Relaxed surfaces of Cu6LiO8 (Fm-3m)

Miller indices refer to the conventional cell with roughly a = 8.9 Å. A slab's termination, or an adsorbate's site, needn't be the most stable one. Unless it was free, the lattice is the bulk crystal's, which may come from another functional.

A (111) slab (12 Cu, 2 Li and 16 O atoms), relaxed in RPBE with the first 15 atoms held:
30
Lattice="6.4777 0 0 -3.2388 5.6098 0 0 0 23.2176" pbc="T T F"
O 0 3.74 5.649
O 3.239 1.87 5.889
Cu -1.599 2.817 6.168
Cu 1.599 2.817 6.168
Cu 0 5.586 6.168
O -1.401 2.931 8.108
O 1.401 2.931 8.108
O 0 5.358 8.108
Cu 0 1.87 8.858
Li 3.239 1.87 8.858
Cu -1.619 4.675 8.858
Cu 1.619 4.675 8.858
O 1.401 0.809 9.609
O 5.077 0.809 9.609
O 3.239 3.992 9.609
O 3.239 1.87 11.127
Cu 1.621 0.936 11.509
Cu 4.857 0.936 11.509
Cu 3.239 3.739 11.509
O 0 0 11.879
O 1.842 1.063 13.406
O 4.636 1.063 13.406
O 3.239 3.483 13.406
Li 0 0 14.044
Cu -1.579 2.828 14.064
Cu 1.579 2.828 14.064
Cu 0 5.564 14.064
O 0 2.174 14.706
O -1.356 4.523 14.706
O 1.356 4.523 14.706

A (111) slab (12 Cu, 2 Li and 16 O atoms), relaxed in RPBE with the first 15 atoms held:
30
Lattice="6.4777 0 0 -3.2388 5.6098 0 0 0 23.2176" pbc="T T F"
O 0 2.172 6.017
O -1.358 4.524 6.017
O 1.358 4.524 6.017
Li 0 0 6.666
Cu -1.579 2.828 6.658
Cu 1.579 2.828 6.658
Cu 0 5.563 6.658
O 1.845 1.065 7.318
O 4.633 1.065 7.318
O 3.239 3.48 7.318
O 0 0 8.821
Cu 1.619 0.935 9.215
Cu 4.858 0.935 9.215
Cu 3.239 3.74 9.215
O 3.239 1.87 9.609
O 1.404 0.81 11.12
O 5.074 0.81 11.12
O 3.239 3.989 11.12
Li 3.239 1.87 11.716
Cu 0 1.876 11.866
Cu -1.614 4.672 11.866
Cu 1.614 4.672 11.866
O -1.409 2.926 12.641
O 1.409 2.926 12.641
O 0 5.367 12.641
Cu -1.603 2.814 14.571
Cu 1.603 2.814 14.571
Cu 0 5.591 14.571
O 3.239 1.87 14.872
O 0 3.74 15.085

A (111) slab with F added as an adsorbate (12 Cu, 1 F, 2 Li and 16 O atoms), relaxed in RPBE with the first 15 atoms held:
31
Lattice="6.4777 0 0 -3.2388 5.6098 0 0 0 23.2176" pbc="T T F"
O 0 2.172 6.017
O -1.358 4.524 6.017
O 1.358 4.524 6.017
Li 0 0 6.666
Cu -1.579 2.828 6.658
Cu 1.579 2.828 6.658
Cu 0 5.563 6.658
O 1.845 1.065 7.318
O 4.633 1.065 7.318
O 3.239 3.48 7.318
O 0 0 8.821
Cu 1.619 0.935 9.215
Cu 4.858 0.935 9.215
Cu 3.239 3.74 9.215
O 3.239 1.87 9.609
O 1.409 0.813 11.103
O 5.069 0.813 11.103
O 3.239 3.983 11.103
Li 3.239 1.87 11.715
Cu 0 1.825 11.929
Cu -1.659 4.697 11.929
Cu 1.659 4.697 11.929
O -1.413 2.924 12.637
O 1.412 2.924 12.638
O 0 5.371 12.638
F 3.237 5.609 13.529
Cu -1.605 2.814 14.543
Cu 1.605 2.814 14.543
Cu 0 5.593 14.543
O 3.239 1.87 14.861
O 0 3.74 15.055

A (111) slab with F added as an adsorbate (12 Cu, 1 F, 2 Li and 16 O atoms), relaxed in RPBE with the first 15 atoms held:
31
Lattice="6.4777 0 0 -3.2388 5.6098 0 0 0 23.2176" pbc="T T F"
O 0 2.172 6.017
O -1.358 4.524 6.017
O 1.358 4.524 6.017
Li 0 0 6.666
Cu -1.579 2.828 6.658
Cu 1.579 2.828 6.658
Cu 0 5.563 6.658
O 1.845 1.065 7.318
O 4.633 1.065 7.318
O 3.239 3.48 7.318
O 0 0 8.821
Cu 1.619 0.935 9.215
Cu 4.858 0.935 9.215
Cu 3.239 3.74 9.215
O 3.239 1.87 9.609
O 1.397 0.84 11.113
O 5.084 0.804 11.115
O 3.209 3.98 11.113
Li 3.23 1.875 11.731
Cu -1.638 4.686 11.818
Cu -0.003 1.883 11.896
Cu 1.606 4.671 11.896
O -1.431 2.943 12.579
O -0.026 5.378 12.579
O 1.391 2.937 12.769
Cu 3.118 0.051 14.474
Cu 4.754 2.884 14.474
O 3.178 1.905 14.657
Cu 1.473 2.889 14.682
O -0.194 3.852 14.952
F 1.602 2.815 16.48
